Relaxed point defects in SrSiO3 (P-1)

Each is one defect in a periodic cell, named by the atoms that it adds and removes. Nearby atoms may have rearranged, and its site needn't be the most stable one. Unless it was free, the lattice is the bulk crystal's, which may come from another functional.

One interstitial Cd atom (CdO54Si18Sr18), relaxed in r2SCAN with the lattice free:
91
Lattice="-8.7777 -6.8389 0.0449 -5.902 3.1965 9.1728 -18.0931 9.9021 9.2232" pbc="T T T"
O -9.539 -6.299 1.261
O -9.417 -2.489 2.442
O -5.587 1.559 2.481
Si -10.527 -3.624 2.723
Si -6.985 0.799 2.757
Sr -14.132 -2.901 3.184
Sr -11.064 -0.532 3.199
Sr -4.014 -0.281 3.181
O -8.052 1.835 3.505
O -6.767 -0.518 3.633
O -11.663 -3.001 3.684
O -14.92 -3.112 5.614
O -10.023 -0.628 5.564
O -17.187 -0.908 5.67
O -4.858 1.373 5.698
O -13.065 3.711 5.658
O -11.835 1.311 5.755
Sr -10.621 -3.098 6.049
Sr -8.895 3.49 6.022
Sr -14.667 -0.707 6.14
Sr -7.554 -0.729 6.064
Si -5.924 2.41 6.446
Si -11.159 -0.005 6.524
Si -12.873 2.37 6.52
Si -18.321 -0.336 6.659
O -7.322 1.65 6.722
O -12.269 -1.14 6.806
O -14.304 1.669 6.791
O -10.57 5.303 6.881
O -10.539 0.637 7.924
O -5.194 2.735 7.913
O -15.74 7.429 7.944
O -17.703 0.36 8.016
O -19.12 2.553 7.979
O -12.148 2.669 7.987
O -8.38 4.038 8.429
O -15.342 3.978 8.497
O -22.399 4.069 8.549
O -20.125 5.623 8.644
O -15.018 -1.08 8.691
O -13.215 5.703 8.7
Si -11.443 1.545 9.022
Si -16.684 8.318 9.009
Si -18.48 1.426 9.058
Sr -7.982 1.557 9.136
Sr -17.724 4.811 9.15
Sr -12.612 -1.9 9.19
Sr -14.976 1.467 9.231
Sr -10.829 4.848 9.24
Sr -22.055 1.461 9.322
Si -16.146 -1.979 9.399
Si -21.3 4.846 9.413
Si -14.318 4.793 9.417
O -12.57 0.646 9.73
O -17.787 7.408 9.725
O -19.654 0.649 9.827
O -17.38 2.203 9.921
O -10.432 2.368 9.947
O -24.438 2.294 9.974
O -17.049 -1.07 10.497
O -20.66 3.719 10.493
O -13.616 3.67 10.462
O -15.262 5.683 10.482
O -22.076 5.913 10.454
O -18.315 4.567 11.534
O -20.432 7.808 11.545
O -22.421 0.659 11.673
O -25.476 4.603 11.68
Si -21.459 6.608 11.812
Si -19.805 4.045 11.879
Si -14.685 6.301 11.9
Si -26.907 3.903 11.951
Sr -18.26 6.944 12.336
Sr -25.112 6.978 12.332
Sr -24.213 2.425 12.392
O -20.547 5.399 12.527
O -27.945 4.961 12.716
O -19.753 2.769 12.847
O -22.593 7.18 12.802
O -17.937 9.4 12.768
O -15.855 6.843 12.86
Cd -22.839 4.733 13.824
O -21.049 9.465 14.739
O -25.929 6.699 14.797
O -25.134 4.069 15.117
Sr -21.469 7.044 15.252
Sr -18.643 9.363 15.262
Si -22.219 10.007 15.699
Si -25.877 5.424 15.765
O -23.26 8.809 15.971
O -27.367 4.901 16.11
